Relaxed surfaces of Sn2Sb2Te5 (P-3m1)

Miller indices refer to the conventional cell with roughly a = 4.4 Å, c = 17.9 Å. A slab's termination, or an adsorbate's site, needn't be the most stable one. Unless it was free, the lattice is the bulk crystal's, which may come from another functional.

A (0001) slab (2 Sb, 2 Sn and 5 Te atoms), relaxed in RPBE:
9
Lattice="4.295 0 0 -2.1475 3.7196 0 0 0 28.8923" pbc="T T F"
Te 2.147 1.24 6.711
Sb 0 0 8.416
Te 0 2.48 10.475
Sn 2.147 1.24 12.445
Te 0 0 14.446
Sn 0 2.48 16.447
Te 2.147 1.24 18.417
Sb 0 0 20.476
Te 0 2.48 22.181

A (0001) slab with H added as an adsorbate (1 H, 6 Sb, 6 Sn and 15 Te atoms), relaxed in RPBE with the first 21 atoms held:
28
Lattice="0 7.4391 0 -6.4425 3.7196 0 0 0 28.8923" pbc="T T F"
Te -2.147 1.24 5.461
Te -4.295 4.959 5.461
Te 0 4.959 5.461
Sb 0 0 7.166
Sb -2.147 3.72 7.166
Sb -4.295 7.439 7.166
Te -4.295 2.48 9.225
Te 0 2.48 9.225
Te -2.147 6.199 9.225
Sn -2.147 1.24 11.195
Sn -4.295 4.959 11.195
Sn 0 4.959 11.195
Te 0 0 13.196
Te -2.147 3.72 13.196
Te -4.295 7.439 13.196
Sn -4.295 2.48 15.197
Sn 0 2.48 15.197
Sn -2.147 6.199 15.197
Te -2.147 1.24 17.167
Te -4.295 4.959 17.167
Te 0 4.959 17.167
Sb -2.146 3.718 19.199
Sb -4.296 7.441 19.199
Sb -0.002 7.438 20.663
Te -0.001 3.004 21.135
Te -2.6 5.938 21.136
Te -3.842 9.656 21.135
H -6.441 3.721 22.394

A (0001) slab with H added as an adsorbate (1 H, 6 Sb, 6 Sn and 15 Te atoms, net moment 0.5 μB), relaxed in RPBE with the first 21 atoms held:
28
Lattice="0 7.4391 0 -6.4425 3.7196 0 0 0 28.8923" pbc="T T F"
Te -2.147 1.24 5.461
Te -4.295 4.959 5.461
Te 0 4.959 5.461
Sb 0 0 7.166
Sb -2.147 3.72 7.166
Sb -4.295 7.439 7.166
Te -4.295 2.48 9.225
Te 0 2.48 9.225
Te -2.147 6.199 9.225
Sn -2.147 1.24 11.195
Sn -4.295 4.959 11.195
Sn 0 4.959 11.195
Te 0 0 13.196
Te -2.147 3.72 13.196
Te -4.295 7.439 13.196
Sn -4.295 2.48 15.197
Sn 0 2.48 15.197
Sn -2.147 6.199 15.197
Te -2.147 1.24 17.167
Te -4.295 4.959 17.167
Te 0 4.959 17.167
H -2.149 2.822 18.371
Sb -0.047 0.271 19.385
Sb -4.25 7.71 19.382
Sb -2.154 4.24 19.505
Te -4.297 2.745 21.016
Te -6.441 6.466 21.011
Te -2.148 6.99 21.36

A (0001) slab with H added as an adsorbate (1 H, 6 Sb, 6 Sn and 15 Te atoms, net moment 1 μB), relaxed in RPBE with the first 21 atoms held:
28
Lattice="0 7.4391 0 -6.4425 3.7196 0 0 0 28.8923" pbc="T T F"
Te -2.147 1.24 5.461
Te -4.295 4.959 5.461
Te 0 4.959 5.461
Sb 0 0 7.166
Sb -2.147 3.72 7.166
Sb -4.295 7.439 7.166
Te -4.295 2.48 9.225
Te 0 2.48 9.225
Te -2.147 6.199 9.225
Sn -2.147 1.24 11.195
Sn -4.295 4.959 11.195
Sn 0 4.959 11.195
Te 0 0 13.196
Te -2.147 3.72 13.196
Te -4.295 7.439 13.196
Sn -4.295 2.48 15.197
Sn 0 2.48 15.197
Sn -2.147 6.199 15.197
Te -2.147 1.24 17.167
Te -4.295 4.959 17.167
Te 0 4.959 17.167
Sb -2.176 3.74 19.19
Sb -4.24 7.441 19.232
Sb -6.415 11.114 19.244
Te -4.247 2.452 20.914
Te -2.1 6.17 20.914
Te -6.214 6.055 21.2
H -4.878 5.28 21.965

A (0001) slab (6 Sb, 6 Sn and 15 Te atoms), relaxed in RPBE with the first 21 atoms held:
27
Lattice="0 7.4391 0 -6.4425 3.7196 0 0 0 28.8923" pbc="T T F"
Te -2.147 1.24 5.461
Te -4.295 4.959 5.461
Te 0 4.959 5.461
Sb 0 0 7.166
Sb -2.147 3.72 7.166
Sb -4.295 7.439 7.166
Te -4.295 2.48 9.225
Te 0 2.48 9.225
Te -2.147 6.199 9.225
Sn -2.147 1.24 11.195
Sn -4.295 4.959 11.195
Sn 0 4.959 11.195
Te 0 0 13.196
Te -2.147 3.72 13.196
Te -4.295 7.439 13.196
Sn -4.295 2.48 15.197
Sn 0 2.48 15.197
Sn -2.147 6.199 15.197
Te -2.147 1.24 17.167
Te -4.295 4.959 17.167
Te 0 4.959 17.167
Sb -2.148 3.72 19.223
Sb -4.295 7.438 19.223
Sb -0.001 7.439 19.238
Te -4.29 2.476 20.931
Te 0 2.486 20.931
Te -2.154 6.195 20.933

A (0001) slab with C added as an adsorbate (1 C, 6 Sb, 6 Sn and 15 Te atoms), relaxed in RPBE with the first 21 atoms held:
28
Lattice="0 7.4391 0 -6.4425 3.7196 0 0 0 28.8923" pbc="T T F"
Te -2.147 1.24 5.461
Te -4.295 4.959 5.461
Te 0 4.959 5.461
Sb 0 0 7.166
Sb -2.147 3.72 7.166
Sb -4.295 7.439 7.166
Te -4.295 2.48 9.225
Te 0 2.48 9.225
Te -2.147 6.199 9.225
Sn -2.147 1.24 11.195
Sn -4.295 4.959 11.195
Sn 0 4.959 11.195
Te 0 0 13.196
Te -2.147 3.72 13.196
Te -4.295 7.439 13.196
Sn -4.295 2.48 15.197
Sn 0 2.48 15.197
Sn -2.147 6.199 15.197
Te -2.147 1.24 17.167
Te -4.295 4.959 17.167
Te 0 4.959 17.167
Sb -0.088 0.142 19.032
Sb -4.505 6.98 19.349
Sb -2.172 3.936 19.779
C -5.68 5.427 20.443
Te -2.092 6.555 21.021
Te -4.61 3.77 21.454
Te -0.424 2.877 21.863

A (0001) slab with C added as an adsorbate (1 C, 6 Sb, 6 Sn and 15 Te atoms), relaxed in RPBE with the first 21 atoms held:
28
Lattice="0 7.4391 0 -6.4425 3.7196 0 0 0 28.8923" pbc="T T F"
Te -2.147 1.24 5.461
Te -4.295 4.959 5.461
Te 0 4.959 5.461
Sb 0 0 7.166
Sb -2.147 3.72 7.166
Sb -4.295 7.439 7.166
Te -4.295 2.48 9.225
Te 0 2.48 9.225
Te -2.147 6.199 9.225
Sn -2.147 1.24 11.195
Sn -4.295 4.959 11.195
Sn 0 4.959 11.195
Te 0 0 13.196
Te -2.147 3.72 13.196
Te -4.295 7.439 13.196
Sn -4.295 2.48 15.197
Sn 0 2.48 15.197
Sn -2.147 6.199 15.197
Te -2.147 1.24 17.167
Te -4.295 4.959 17.167
Te 0 4.959 17.167
Sb -0.002 0.102 19.208
Sb -2.235 3.669 19.204
Sb -4.207 7.386 19.208
Te 0 2.853 21.083
Te -1.825 6.012 21.083
Te -4.613 9.735 21.079
C -6.439 8.681 21.677

A (0001) slab with C added as an adsorbate (1 C, 6 Sb, 6 Sn and 15 Te atoms), relaxed in RPBE with the first 21 atoms held:
28
Lattice="0 7.4391 0 -6.4425 3.7196 0 0 0 28.8923" pbc="T T F"
Te -2.147 1.24 5.461
Te -4.295 4.959 5.461
Te 0 4.959 5.461
Sb 0 0 7.166
Sb -2.147 3.72 7.166
Sb -4.295 7.439 7.166
Te -4.295 2.48 9.225
Te 0 2.48 9.225
Te -2.147 6.199 9.225
Sn -2.147 1.24 11.195
Sn -4.295 4.959 11.195
Sn 0 4.959 11.195
Te 0 0 13.196
Te -2.147 3.72 13.196
Te -4.295 7.439 13.196
Sn -4.295 2.48 15.197
Sn 0 2.48 15.197
Sn -2.147 6.199 15.197
Te -2.147 1.24 17.167
Te -4.295 4.959 17.167
Te 0 4.959 17.167
Sb -2.141 3.841 19.138
Sb -4.294 7.566 19.129
Sb -0.005 0.016 19.75
Te -4.127 2.42 20.973
Te -2.316 6.136 20.975
Te -0.004 3.124 21.435
C -6.437 4.84 21.6

A (0001) slab with C added as an adsorbate (1 C, 6 Sb, 6 Sn and 15 Te atoms), relaxed in RPBE with the first 21 atoms held:
28
Lattice="0 7.4391 0 -6.4425 3.7196 0 0 0 28.8923" pbc="T T F"
Te -2.147 1.24 5.461
Te -4.295 4.959 5.461
Te 0 4.959 5.461
Sb 0 0 7.166
Sb -2.147 3.72 7.166
Sb -4.295 7.439 7.166
Te -4.295 2.48 9.225
Te 0 2.48 9.225
Te -2.147 6.199 9.225
Sn -2.147 1.24 11.195
Sn -4.295 4.959 11.195
Sn 0 4.959 11.195
Te 0 0 13.196
Te -2.147 3.72 13.196
Te -4.295 7.439 13.196
Sn -4.295 2.48 15.197
Sn 0 2.48 15.197
Sn -2.147 6.199 15.197
Te -2.147 1.24 17.167
Te -4.295 4.959 17.167
Te 0 4.959 17.167
C -2.046 1.26 19.29
Sb -0.224 0.215 20.103
Sb -2.04 3.354 20.123
Sb -3.847 7.654 20.169
Te -4.141 2.491 21.914
Te -6.384 6.185 21.893
Te -2.013 6.267 21.905

A (0001) slab with N added as an adsorbate (1 N, 6 Sb, 6 Sn and 15 Te atoms, net moment 0.3 μB), relaxed in RPBE with the first 21 atoms held:
28
Lattice="0 7.4391 0 -6.4425 3.7196 0 0 0 28.8923" pbc="T T F"
Te -2.147 1.24 5.461
Te -4.295 4.959 5.461
Te 0 4.959 5.461
Sb 0 0 7.166
Sb -2.147 3.72 7.166
Sb -4.295 7.439 7.166
Te -4.295 2.48 9.225
Te 0 2.48 9.225
Te -2.147 6.199 9.225
Sn -2.147 1.24 11.195
Sn -4.295 4.959 11.195
Sn 0 4.959 11.195
Te 0 0 13.196
Te -2.147 3.72 13.196
Te -4.295 7.439 13.196
Sn -4.295 2.48 15.197
Sn 0 2.48 15.197
Sn -2.147 6.199 15.197
Te -2.147 1.24 17.167
Te -4.295 4.959 17.167
Te 0 4.959 17.167
Sb -4.358 7.412 19.174
Sb -0.055 7.398 19.174
Sb -2.192 3.695 19.785
Te -6.263 6.098 20.984
Te -2.145 6.406 20.984
Te -4.875 9.584 21.279
N -3.173 3.132 21.476

A (0001) slab with N added as an adsorbate (1 N, 6 Sb, 6 Sn and 15 Te atoms), relaxed in RPBE with the first 21 atoms held:
28
Lattice="0 7.4391 0 -6.4425 3.7196 0 0 0 28.8923" pbc="T T F"
Te -2.147 1.24 5.461
Te -4.295 4.959 5.461
Te 0 4.959 5.461
Sb 0 0 7.166
Sb -2.147 3.72 7.166
Sb -4.295 7.439 7.166
Te -4.295 2.48 9.225
Te 0 2.48 9.225
Te -2.147 6.199 9.225
Sn -2.147 1.24 11.195
Sn -4.295 4.959 11.195
Sn 0 4.959 11.195
Te 0 0 13.196
Te -2.147 3.72 13.196
Te -4.295 7.439 13.196
Sn -4.295 2.48 15.197
Sn 0 2.48 15.197
Sn -2.147 6.199 15.197
Te -2.147 1.24 17.167
Te -4.295 4.959 17.167
Te 0 4.959 17.167
N -2.175 2.061 19.162
Sb -2.173 4.207 19.687
Sb -0.32 1.035 20.039
Sb -4.035 8.476 20.04
Te -4.272 3.392 21.662
Te -0.065 3.393 21.661
Te -2.176 7.017 21.709

A (12-32) slab (16 Sb, 16 Sn and 40 Te atoms), relaxed in r2SCAN+rVV10:
72
Lattice="11.5587 0 0 3.3025 17.8178 0 0 0 25.5651" pbc="T T F"
Te 12.173 10.322 7.333
Te 5.784 14.135 7.335
Sb 2.863 12.028 7.533
Sn 8.091 16.02 7.633
Te 7.51 0.17 7.724
Sn 10.022 2.114 8.166
Te 0.938 4.024 8.248
Te 8.164 10.628 8.58
Te 13.12 14.291 8.593
Sb 3.706 6.105 8.844
Te 6.003 7.727 8.847
Sb 10.56 12.078 8.829
Sn 4.046 16.022 8.791
Te 3.313 0.398 9.001
Sn 5.914 2.134 9.246
Te 8.409 4.179 9.47
Sb 6.556 12.705 9.822
Sb 10.994 5.884 9.899
Te 4.043 10.994 9.94
Te 1.849 7.869 10.143
Te 9.007 14.761 10.145
Sn 11.492 16.788 10.255
Te 10.78 0.697 10.653
Sn 1.714 2.634 10.696
Te 4.269 4.478 11.111
Sb 6.769 6.702 11.382
Te 11.474 11.186 11.436
Sb 2.407 12.936 11.493
Te 4.809 15.015 11.473
Te 9.215 8.2 11.565
Sn 7.289 16.821 11.567
Te 6.556 0.949 11.898
Sn 9.069 2.821 12.101
Te 11.638 4.709 12.425
Te 7.308 11.437 12.62
Sb 2.711 6.746 12.681
Te 5.076 8.446 12.945
Sb 9.673 13.137 12.884
Te 12.305 15.175 13.14
Sn 3.315 17.062 13.464
Te 2.526 1.117 13.667
Sn 5.095 3.063 13.998
Te 3.17 11.684 14
Te 7.575 4.868 14.092
Sb 9.977 6.947 14.072
Te 12.469 8.697 14.129
Sb 5.616 13.182 14.184
Te 8.115 15.406 14.454
Te 9.86 1.369 14.913
Sn 10.671 17.25 14.869
Sn 0.892 3.095 15.31
Te 3.377 5.123 15.42
Te 10.536 12.014 15.422
Te 8.341 8.89 15.625
Sb 5.829 7.179 15.744
Sb 12.949 14 15.666
Te 3.976 15.705 16.096
Sn 6.47 17.75 16.319
Te 5.769 1.667 16.564
Sb 1.824 7.805 16.736
Te 6.381 12.157 16.718
Sb 8.679 13.778 16.721
Sn 8.338 3.862 16.774
Te 10.823 5.593 16.973
Te 4.22 9.256 16.986
Te 11.446 15.86 17.317
Sn 13.921 17.769 17.399
Te 1.572 1.896 17.841
Sn 4.294 3.864 17.932
Sb 9.521 7.856 18.032
Te 6.6 5.749 18.23
Te 11.77 9.562 18.232

A (12-32) slab (24 Sb, 24 Sn and 60 Te atoms), relaxed in r2SCAN+rVV10:
108
Lattice="11.5587 0 0 3.3025 17.8178 0 0 0 31.2111" pbc="T T F"
Te 12.206 10.318 7.372
Te 5.839 14.042 7.425
Sb 2.926 11.961 7.634
Te 7.513 0.212 7.665
Sn 8.15 16.021 7.681
Sn 9.925 2.21 8.077
Te 0.877 4.121 8.189
Te 8.214 10.611 8.621
Te 13.196 14.245 8.725
Sb 3.606 6.224 8.81
Te 5.942 7.816 8.825
Sb 10.609 12.065 8.912
Sn 4.168 15.995 8.856
Te 3.306 0.37 8.979
Sn 5.857 2.099 9.169
Te 8.365 4.247 9.483
Sb 10.967 5.939 9.84
Sb 6.608 12.647 9.893
Te 4.088 10.96 10.061
Te 1.795 7.928 10.196
Te 9.042 14.75 10.185
Sn 11.489 16.728 10.219
Te 10.768 0.753 10.531
Sn 1.72 2.666 10.63
Te 4.242 4.548 11.043
Sb 6.732 6.761 11.334
Te 11.529 11.165 11.51
Sb 2.404 12.973 11.536
Te 9.176 8.275 11.557
Te 4.87 14.982 11.558
Sn 7.36 16.822 11.698
Te 6.578 0.964 11.839
Sn 9.067 2.832 12.05
Te 11.634 4.718 12.389
Sb 2.622 6.698 12.738
Te 7.404 11.434 12.821
Te 5.023 8.469 13.002
Sb 9.788 13.136 13.027
Te 12.339 15.203 13.004
Sn 3.254 17.045 13.196
Te 2.471 1.178 13.449
Sn 4.995 3.07 13.815
Te 7.502 4.907 13.934
Sb 9.927 6.989 14.04
Te 3.264 11.717 14.128
Te 12.449 8.644 14.271
Sb 5.791 13.296 14.323
Te 8.186 15.44 14.425
Sn 10.667 17.206 14.699
Te 9.892 1.415 14.881
Sn 0.851 3.177 15.191
Te 3.367 5.11 15.358
Te 10.702 11.936 15.526
Sb 5.836 7.082 15.578
Sb 13.153 13.72 15.633
Te 8.287 8.866 15.685
Te 4.063 15.692 15.853
Sn 6.579 17.625 16.02
Te 5.795 1.569 16.33
Sn 8.322 3.596 16.512
Te 10.803 5.362 16.786
Sb 1.639 7.506 16.888
Te 6.54 12.158 16.941
Te 4.167 9.085 17.083
Sb 9.063 13.813 17.171
Te 11.487 15.895 17.277
Sn 13.994 17.732 17.396
Te 1.658 1.806 17.762
Sn 4.177 3.757 18.015
Te 6.651 5.599 18.207
Sb 9.201 7.665 18.184
Te 2.407 12.333 18.209
Te 11.586 9.368 18.39
Sb 4.809 14.104 18.473
Te 7.356 16.083 18.822
Sn 6.62 0.152 19.161
Te 9.108 2.02 19.372
Sn 11.629 3.98 19.513
Te 2.561 5.82 19.653
Sb 5.027 7.828 19.675
Te 7.46 9.637 19.701
Te 9.814 12.527 19.654
Sb 12.257 14.041 19.877
Te 3.189 16.254 20.168
Sn 2.408 0.318 20.581
Te 4.919 2.231 20.68
Sn 7.5 4.074 20.992
Te 9.947 6.052 21.026
Te 5.635 12.874 21.015
Te 3.343 9.842 21.15
Sb 12.381 8.154 21.318
Sb 8.022 14.863 21.371
Te 10.625 16.555 21.728
Sn 9.83 0.886 22.042
Te 0.822 2.614 22.232
Sb 8.381 8.736 22.299
Sn 3.263 4.807 22.355
Te 13.047 12.986 22.386
Sb 3.824 14.578 22.401
Te 5.793 6.557 22.487
Te 10.776 10.191 22.59
Te 6.553 16.681 23.023
Sn 5.762 0.774 23.134
Te 8.173 2.772 23.547
Sn 10.839 4.781 23.53
Sb 4.504 8.841 23.577
Te 1.592 6.76 23.786
Te 6.783 10.484 23.839

A (21-30) slab (16 Sb, 16 Sn and 40 Te atoms), relaxed in r2SCAN+rVV10:
72
Lattice="11.5587 0 0 0 17.5868 0 0 0 28.1036" pbc="T T F"
Te 0.621 9.707 7.642
Sb 2.775 11.513 7.863
Te 5.747 13.678 7.989
Sn 8.04 15.465 8.556
Te 8.076 10.014 8.715
Te 10.822 17.423 8.925
Sb 10.504 11.333 9.204
Te 1.493 13.625 9.204
Sn 1.74 1.687 9.628
Sn 3.97 15.332 9.664
Te 4.248 3.607 9.978
Te 4.004 10.195 10.087
Te 6.598 17.471 10.223
Sb 6.519 11.898 10.266
Sn 9.21 1.571 10.696
Sb 7.059 5.608 10.833
Te 8.985 13.878 10.875
Te 0.151 3.582 11.19
Te 9.337 7.235 11.172
Sn 11.48 15.88 11.269
Te 11.433 10.159 11.701
Sb 2.754 5.207 11.843
Sb 2.347 11.897 11.935
Te 2.523 17.556 11.908
Sn 5.021 1.875 12.196
Te 4.76 13.981 12.173
Te 5.172 7.145 12.342
Sn 7.258 15.717 12.56
Te 7.584 3.657 12.841
Te 7.299 10.277 12.836
Te 9.854 0.029 13.152
Sb 9.644 11.898 13.371
Sb 10.085 5.791 13.485
Sn 0.808 1.871 13.614
Te 0.953 7.281 13.905
Te 0.754 13.878 13.9
Te 3.374 3.709 14.203
Te 3.175 10.305 14.199
Sn 3.321 15.716 14.49
Sb 5.601 11.796 14.618
Sb 6.043 5.688 14.732
Te 5.833 17.558 14.952
Te 8.387 7.31 15.268
Te 8.103 13.93 15.263
Sn 8.428 1.869 15.543
Te 10.515 10.442 15.762
Te 10.927 3.606 15.93
Sn 10.666 15.712 15.907
Te 1.605 0.031 16.195
Sb 1.781 5.69 16.169
Sb 1.375 12.379 16.26
Te 4.253 7.428 16.403
Sn 4.207 1.707 16.835
Te 6.35 10.351 16.931
Te 3.977 14.005 16.913
Te 6.702 3.709 17.229
Sb 8.628 11.979 17.271
Sn 6.477 16.015 17.408
Sb 9.168 5.689 17.837
Te 9.089 0.116 17.88
Te 0.124 7.392 18.016
Te 11.439 13.979 18.126
Sn 0.158 2.255 18.44
Sn 2.388 15.9 18.475
Te 2.635 3.962 18.9
Sb 5.183 6.253 18.899
Te 4.865 0.164 19.179
Te 7.611 7.573 19.389
Sn 7.647 2.121 19.548
Te 9.94 3.909 20.115
Sb 1.353 6.073 20.241
Te 3.507 7.879 20.462

A (21-30) slab (24 Sb, 24 Sn and 60 Te atoms), relaxed in r2SCAN+rVV10:
108
Lattice="11.5587 0 0 0 17.5868 0 0 0 33.8237" pbc="T T F"
Te 0.678 9.68 7.652
Sb 2.863 11.436 7.922
Te 5.804 13.571 8.037
Sn 8.106 15.487 8.568
Te 8.136 9.98 8.688
Te 10.808 17.518 8.852
Sb 10.557 11.329 9.202
Te 1.59 13.558 9.33
Sn 1.644 1.832 9.568
Sn 4.116 15.278 9.725
Te 4.184 3.73 9.967
Te 4.089 10.118 10.123
Te 6.58 17.454 10.164
Sb 6.579 11.804 10.261
Sn 9.126 1.544 10.616
Sb 6.903 5.771 10.907
Te 9.027 13.874 10.854
Te 9.241 7.354 11.233
Sn 11.466 15.824 11.178
Te 0.098 3.651 11.273
Te 11.49 10.132 11.674
Te 2.504 0.038 11.783
Sb 2.697 5.256 11.872
Sb 2.343 11.924 11.954
Sn 5.015 1.918 12.153
Te 4.848 13.899 12.253
Te 5.077 7.211 12.532
Sn 7.342 15.7 12.647
Te 7.539 3.747 12.832
Te 7.402 10.186 12.985
Te 9.871 0.035 13.087
Sb 9.761 11.854 13.438
Sb 10.028 5.841 13.482
Sn 0.803 1.854 13.588
Te 0.781 13.907 13.685
Te 0.93 7.285 13.951
Te 3.38 3.671 14.208
Sn 3.252 15.699 14.173
Te 3.26 10.292 14.306
Te 5.768 0.01 14.727
Sb 5.783 11.817 14.724
Sb 5.921 5.592 14.878
Te 8.171 13.951 15.151
Sn 8.285 1.834 15.359
Te 8.326 7.282 15.416
Te 10.694 10.314 15.745
Sn 10.644 15.65 15.701
Te 10.809 3.62 15.793
Sb 1.593 12.057 16.122
Te 1.636 0.026 16.2
Sb 1.679 5.647 16.214
Te 4.063 13.965 16.623
Te 4.189 7.277 16.672
Sn 4.156 1.721 16.752
Sn 6.577 15.865 17.071
Te 6.67 3.622 17.201
Te 6.544 10.31 17.152
Sb 9.054 11.939 17.61
Te 9.097 17.561 17.624
Sb 9.14 5.53 17.702
Te 11.482 13.967 18.031
Sn 0.089 1.937 18.123
Te 0.039 7.272 18.079
Te 2.407 10.304 18.407
Sn 2.449 15.752 18.464
Te 2.562 3.635 18.673
Sb 4.812 11.995 18.946
Sb 4.95 5.77 19.099
Te 4.965 17.576 19.097
Te 7.473 7.294 19.518
Te 7.353 13.916 19.616
Sn 7.481 1.888 19.651
Te 9.803 10.301 19.873
Te 9.952 3.68 20.139
Sn 9.93 15.733 20.236
Sb 0.705 11.746 20.342
Sb 0.972 5.733 20.386
Te 0.862 17.552 20.736
Te 3.331 7.401 20.839
Te 3.194 13.84 20.991
Sn 3.391 1.887 21.176
Te 5.656 10.375 21.292
Te 5.885 3.688 21.57
Sn 5.718 15.669 21.671
Sb 8.39 5.663 21.87
Sb 8.036 12.33 21.952
Te 8.229 17.549 22.041
Te 10.802 7.455 22.149
Sn 10.826 1.763 22.646
Te 1.492 10.233 22.59
Te 10.635 13.936 22.55
Sb 3.83 11.816 22.917
Te 1.706 3.713 22.97
Sn 1.607 16.042 23.208
Sb 4.154 5.782 23.563
Te 4.153 0.132 23.659
Te 6.644 7.469 23.701
Te 6.549 13.857 23.857
Sn 6.617 2.309 24.099
Sn 9.09 15.754 24.255
Te 9.143 4.029 24.494
Sb 0.176 6.258 24.622
Te 11.484 0.069 24.972
Te 2.597 7.607 25.136
Sn 2.627 2.099 25.256
Te 4.929 4.016 25.787
Sb 7.871 6.151 25.901
Te 10.055 7.907 26.172

A (01-13) slab (8 Sb, 8 Sn and 20 Te atoms), relaxed in r2SCAN+rVV10 with the first 18 atoms held:
36
Lattice="4.3688 0 0 -2.1844 20.9315 0 0 0 24.3239" pbc="T T F"
Te 2.184 12.022 10.319
Sb 0 14.083 10.49
Te 2.184 16.419 10.483
Sn 0 18.658 10.539
Te 0 0 10.572
Sn 2.184 2.274 10.606
Te 0 4.513 10.662
Sb 2.184 6.849 10.655
Te 0 8.91 10.826
Te 0 14.073 13.498
Sb 2.184 16.135 13.668
Te 0 18.47 13.662
Sn 2.184 20.709 13.718
Te 2.184 2.052 13.751
Sn 0 4.325 13.785
Te 2.184 6.564 13.841
Sb 0 8.9 13.834
Te 2.184 10.962 14.005
Te 0 9.894 7.217
Sb 2.184 11.759 7.436
Te 0 14.317 7.358
Sn 2.184 16.314 7.5
Sn 0 0.02 7.602
Te 2.184 2.411 7.602
Te 0 18.842 7.557
Sb 0 4.639 7.772
Te 2.184 6.774 7.771
Te 2.184 16.209 16.553
Sb 0 18.344 16.552
Sn 2.184 2.031 16.722
Te 2.184 20.572 16.722
Te 0 4.141 16.767
Sn 2.184 6.669 16.824
Sb 2.184 11.224 16.888
Te 0 8.666 16.966
Te 0 13.09 17.107

A (11-22) slab (10 Sb, 10 Sn and 25 Te atoms), relaxed in r2SCAN+rVV10:
45
Lattice="7.567 0 0 0 18.1213 0 0 0 24.5647" pbc="T T F"
Te 2.264 13.419 7.078
Sn 4.672 15.078 7.494
Sb 3.972 4.944 7.722
Te 6.302 6.48 7.899
Te 7.541 17.146 7.95
Te 0.947 9.467 8.445
Sn 2.397 0.716 8.499
Sb 3.167 11.262 8.779
Te 5.147 2.617 8.858
Te 6.09 13.085 9.131
Sn 1.014 14.776 9.449
Sb 7.551 4.452 9.513
Te 3.737 16.607 9.896
Te 2.62 5.992 10.007
Sn 6.373 0.017 10.424
Te 4.878 8.889 10.564
Sb 7.291 10.373 10.792
Te 1.392 1.855 11.042
Te 2.399 12.452 11.265
Sb 3.858 3.777 11.638
Sn 5.012 14.153 11.681
Te 6.439 5.422 11.96
Te 0 16.015 12.282
Te 1.128 8.486 12.605
Sb 3.709 10.131 12.927
Sn 2.555 17.877 12.884
Te 5.168 1.456 13.299
Te 6.175 12.053 13.523
Sb 0.276 3.536 13.773
Te 2.689 5.019 14.001
Sn 1.194 13.892 14.141
Te 4.947 7.917 14.558
Te 3.83 15.423 14.669
Sb 0.016 9.456 15.052
Sn 6.553 17.254 15.116
Te 1.477 0.824 15.433
Te 2.42 11.291 15.707
Sb 4.4 2.647 15.785
Te 6.62 4.441 16.119
Sn 5.17 13.192 16.066
Te 0.026 14.883 16.614
Te 1.265 7.428 16.666
Sb 3.595 8.964 16.843
Sn 2.895 16.951 17.071
Te 5.303 0.489 17.486

A (12-31) slab (16 Sb, 16 Sn and 40 Te atoms), relaxed in r2SCAN+rVV10:
72
Lattice="11.5587 0 0 -4.1281 17.6448 0 0 0 26.8669" pbc="T T F"
Te 0.582 10.127 7.381
Te 5.749 14.017 7.606
Sb 2.823 11.826 7.678
Sn -3.505 15.855 8.069
Te 3.387 0.166 8.316
Te 8.091 10.393 8.592
Sn 5.88 2.065 8.916
Te 1.526 13.996 8.912
Sb -1.043 11.743 9.012
Te 8.374 3.975 9.151
Sn 3.989 15.758 9.209
Te 10.719 0.293 9.615
Sb -0.408 6.025 9.902
Sn 1.775 2.007 9.979
Te 4.062 10.648 9.993
Sb 6.534 12.405 9.986
Te 1.874 7.684 10.103
Te 4.274 4.035 10.369
Te -2.56 14.407 10.472
Sn -0.078 16.427 10.756
Sb 6.863 5.694 10.933
Te 6.651 0.478 11.292
Te 9.275 7.662 11.315
Sn 9.154 2.402 11.476
Te -0.108 10.691 11.566
Sb 2.364 12.45 11.711
Te 4.774 14.558 11.796
Te 0.151 4.206 12.018
Sn 7.269 16.326 12.05
Te 2.417 0.622 12.529
Sb 2.642 6.387 12.489
Te 7.307 10.926 12.643
Te 5.087 7.878 12.751
Sn 4.93 2.47 12.89
Sb -1.87 12.563 13.077
Te 7.498 4.334 13.375
Te 0.758 14.585 13.492
Sb -1.432 6.357 13.79
Sn 3.326 16.45 13.977
Te 3.169 11.042 14.116
Te 0.95 7.994 14.224
Te 9.967 0.653 14.338
Sb 5.614 12.533 14.378
Sn 0.987 2.594 14.817
Te 8.105 14.714 14.849
Te 3.483 4.362 15.071
Sb 5.893 6.47 15.156
Te 8.364 8.229 15.301
Sn -0.898 16.517 15.391
Te 5.734 0.797 15.575
Te -1.019 11.258 15.552
Sb 1.393 13.226 15.934
Sn 8.335 2.492 16.111
Te -0.742 4.513 16.395
Te 3.983 14.885 16.498
Te 6.382 11.236 16.764
Sb 1.722 6.515 16.881
Te 4.194 8.271 16.874
Sn 6.482 16.912 16.888
Sb -2.894 12.895 16.964
Te 1.665 0.982 17.252
Sn 4.267 3.161 17.658
Te -0.118 14.945 17.716
Sb 9.299 7.177 17.855
Te 6.73 4.924 17.954
Sn 2.376 16.855 17.951
Te 0.165 8.527 18.275
Te 8.997 1.109 18.551
Sn 0.202 3.064 18.798
Sb 5.434 7.094 19.189
Te 2.507 4.903 19.261
Te 7.674 8.793 19.486
